Relaxed structures: F-43m Li2AgSb(110) on F-43m CdTe(110)

1 cell of Li2AgSb(110) on 1 of CdTe(110), with [1-10] along [1-10]; the film is strained by −0.9% and −0.9% in the plane and +0.6% along its normal. The learned potential PET-MAD placed the film on the substrate, for up to three pairs of terminations. DFT then relaxed up to 6 Å on each side of the interface, with the rest of the substrate held and the rest of the film rigid, and the same atoms of each slab alone.

The interface (10 Ag, 10 Cd, 20 Li, 10 Sb and 10 Te atoms), relaxed in r2SCAN+rVV10:
60
Lattice="4.6152 0 0 0 6.5269 0 0 0 57.6" pbc="T T F"
Te 4.613 5.041 6.555
Cd 2.304 3.733 7.361
Cd 4.614 6.459 8.975
Te 2.305 1.579 9.103
Cd 2.308 3.264 11.365
Te 0 4.895 11.365
Cd 0 0 13.673
Te 2.308 1.632 13.673
Cd 2.308 3.264 15.981
Te 0 4.895 15.981
Cd 0 0 18.288
Te 2.308 1.632 18.288
Cd 2.308 3.264 20.596
Te 0 4.895 20.596
Cd 0 0 22.903
Te 2.308 1.632 22.903
Cd 2.315 3.253 25.216
Te 0.008 4.873 25.176
Cd 0.011 6.436 27.488
Te 2.318 1.722 27.611
Li 0.005 2.009 29.732
Li 2.315 0.051 29.922
Sb 0.008 5.015 29.895
Ag 2.314 3.509 29.996
Ag 0.024 0.172 32.162
Sb 2.332 1.79 32.218
Li 0.025 3.412 32.236
Li 2.332 5.088 32.283
Li 2.343 0.175 34.547
Li 0.035 1.806 34.546
Ag 2.343 3.435 34.547
Sb 0.036 5.073 34.546
Ag 0.036 0.171 36.888
Sb 2.344 1.81 36.888
Li 0.035 3.438 36.889
Li 2.343 5.069 36.888
Li 2.343 0.175 39.23
Li 0.035 1.806 39.229
Ag 2.343 3.435 39.23
Sb 0.036 5.073 39.23
Ag 0.036 0.171 41.572
Sb 2.344 1.81 41.571
Li 0.035 3.438 41.572
Li 2.343 5.069 41.571
Li 2.343 0.175 43.914
Li 0.035 1.806 43.913
Ag 2.343 3.435 43.913
Sb 0.036 5.073 43.913
Ag 0.036 0.171 46.255
Sb 2.344 1.81 46.254
Li 0.035 3.438 46.255
Li 2.343 5.069 46.254
Li 0.033 1.907 48.472
Li 2.34 0.298 48.608
Ag 2.34 3.357 48.622
Sb 0.032 5.032 48.627
Ag 0.027 0.39 50.642
Li 2.335 5.191 50.73
Li 0.027 3.229 50.973
Sb 2.335 1.829 51.066

The strained slab of F-43m Li2AgSb(110) alone (10 Ag, 20 Li and 10 Sb atoms), relaxed in r2SCAN+rVV10:
40
Lattice="4.6152 0 0 0 6.5269 0 0 0 34.56" pbc="T T F"
Sb 0.051 5.071 6.602
Li 2.357 6.481 6.721
Li 0.049 1.927 6.925
Ag 2.357 3.666 7.077
Ag 0.068 0.085 9.048
Sb 2.373 1.75 9.053
Li 0.067 3.555 9.062
Li 2.38 5.166 9.228
Li 2.367 0.165 11.431
Li 0.06 1.797 11.43
Ag 2.368 3.425 11.431
Sb 0.061 5.064 11.431
Ag 0.06 0.162 13.773
Sb 2.368 1.8 13.772
Li 0.06 3.429 13.773
Li 2.368 5.06 13.772
Li 2.367 0.165 16.115
Li 0.06 1.797 16.114
Ag 2.368 3.425 16.114
Sb 0.061 5.064 16.114
Ag 0.06 0.162 18.456
Sb 2.368 1.8 18.455
Li 0.06 3.429 18.456
Li 2.368 5.06 18.455
Li 2.367 0.165 20.798
Li 0.06 1.797 20.797
Ag 2.368 3.425 20.798
Sb 0.061 5.064 20.797
Ag 0.06 0.162 23.139
Sb 2.368 1.8 23.139
Li 0.06 3.429 23.14
Li 2.368 5.06 23.139
Li 0.058 1.897 25.357
Li 2.365 0.288 25.492
Ag 2.365 3.348 25.506
Sb 0.057 5.023 25.511
Ag 0.052 0.381 27.527
Li 2.359 5.181 27.614
Li 0.052 3.22 27.857
Sb 2.36 1.819 27.951
